Relaxed structures from a DFT study of gaseous Nb(OH); name: hydroxoniobium

They can include metastable forms and fragments. An ion may have rearranged or come apart. Learned potentials proposed many of the starting structures.

The neutral form of Nb(OH) (1 H, 1 Nb and 1 O atoms, quintet), relaxed in ωB97X-D3(BJ):
3
pbc="F F F"
Nb -0.688 0.458 -1.236
O 0.03 0.116 0.497
H 0.657 -0.574 0.739

The cation of Nb(OH) (1 H, 1 Nb and 1 O atoms, charge +1, quartet), relaxed in ωB97X-D3(BJ):
3
pbc="F F F"
Nb 0.24 -1.006 1.104
O -0.044 0.182 -0.199
H -0.196 0.824 -0.906

The anion of Nb(OH) (1 H, 1 Nb and 1 O atoms, charge -1, quartet), relaxed in ωB97X-D3(BJ):
3
pbc="F F F"
Nb -0.669 0.422 -1.252
O 0.016 0.146 0.558
H 0.652 -0.568 0.694
